Relaxed surfaces of NbP2 (Cmc21)

Miller indices refer to the conventional cell with roughly a = 3.3 Å, b = 11.4 Å, c = 5.1 Å. A slab's termination, or an adsorbate's site, needn't be the most stable one. Unless it was free, the lattice is the bulk crystal's, which may come from another functional.

A (010) slab (6 Nb and 12 P atoms), relaxed in r2SCAN:
18
Lattice="3.3217 0 0 0 5.0862 0 0 0 30.9018" pbc="T T F"
P 0 3.587 7.364
Nb 1.661 4.996 8.719
P 0 1.93 8.793
P 0 4.476 10.572
Nb 1.661 2.563 10.714
P 0 0.996 11.992
P 1.661 3.538 13.155
Nb 0 0.024 14.415
P 1.661 1.939 14.607
P 1.661 4.482 16.295
Nb 0 2.567 16.487
P 1.661 0.994 17.747
P 0 3.539 18.91
Nb 1.661 0.02 20.188
P 0 1.932 20.33
P 0 4.473 22.109
Nb 1.661 2.453 22.183
P 0 1.043 23.538

A (021) slab (8 Nb and 16 P atoms), relaxed in r2SCAN with the first 10 atoms held:
24
Lattice="3.3217 0 0 -1.6609 7.6875 0 0 0 29.7975" pbc="T T F"
P 0 3.252 12.336
Nb 1.661 5.238 12.678
Nb 0 0.784 13.216
P 0 6.649 13.992
P 1.661 1.912 14.78
P 1.661 4.057 15.018
P 0 6.618 16.15
Nb 0 0.915 16.492
Nb 0 4.149 17.03
P 1.661 2.326 17.806
P 0.001 3.752 7.752
P 1.661 7.659 8.635
Nb 1.661 1.927 8.87
Nb 1.661 5.102 9.305
P 0.001 3.346 10.196
P 0 6.256 10.962
P 1.661 0.732 11.179
P 1.66 5.252 18.646
P 1.661 7.427 18.877
P 1.66 2.377 19.954
Nb -0.001 4.34 20.435
Nb 0 7.676 20.838
P 0 1.883 21.612
P 1.661 5.85 21.663

A (061) slab (12 Nb and 24 P atoms), relaxed in r2SCAN with the first 14 atoms held:
36
Lattice="3.3217 0 0 -1.6609 16.3112 0 0 0 27.1653" pbc="T T F"
P 0 8.901 11.778
Nb 1.661 4.062 11.96
P 0 5.924 12.461
P 0 2.148 12.585
Nb 1.661 11.931 12.72
P 0 15.666 12.782
P 0 13.659 13.575
Nb 1.661 8.821 13.757
P 0 10.682 14.259
P 0 6.906 14.383
Nb 0 0.378 14.518
P 1.661 4.113 14.58
P 1.661 2.106 15.373
Nb 1.661 13.579 15.555
P 0 1.868 7.251
P 0 0.016 8.274
Nb 1.661 2.285 9.173
P 0 6.214 9.161
P 0 4.185 9.984
Nb 0 15.58 10.217
P 0 1.123 10.721
Nb 1.661 7.051 10.938
P 1.661 13.811 10.882
P 0 10.91 10.955
P 0 15.475 16.132
Nb 0 5.067 16.309
P 1.661 8.837 16.347
P 0 11.731 16.259
P 1.661 6.81 17.091
Nb 0 1.926 17.284
P 1.661 3.82 17.886
Nb 0 9.832 18.012
P 1.661 0.144 18.085
Nb 0 6.747 19.023
P 1.661 8.668 19.373
P 1.661 4.96 19.747

A (041) slab (10 Nb and 20 P atoms), relaxed in r2SCAN with the first 12 atoms held:
30
Lattice="3.3217 0 0 -1.6609 11.6922 0 0 0 28.0103" pbc="T T F"
Nb 1.661 7.788 11.77
Nb 1.661 4.556 12.316
P 0 11.469 12.405
P 0 2.567 12.64
P 0 9.364 12.88
P 0 6.318 13.098
Nb 0 0.521 14.277
Nb 1.661 8.981 14.824
P 1.661 4.202 14.913
P 0 6.992 15.147
P 1.661 2.097 15.387
P 0 10.743 15.605
P 0 2.956 7.312
P 0 0.969 8.051
Nb 1.661 3.094 9.272
Nb 1.661 0.021 9.857
P 0 6.884 10.003
P 1.661 9.87 10.251
P 0 4.747 10.357
P 0 1.747 10.662
Nb 0 4.875 16.752
Nb 0 1.6 17.258
P 1.661 8.575 17.392
P 1.661 6.454 17.775
P 0 11.4 17.779
P 1.661 3.429 18.151
Nb 0 9.237 19.205
Nb 0 5.974 19.653
P 1.661 4.114 20.231
P 1.661 7.83 20.323
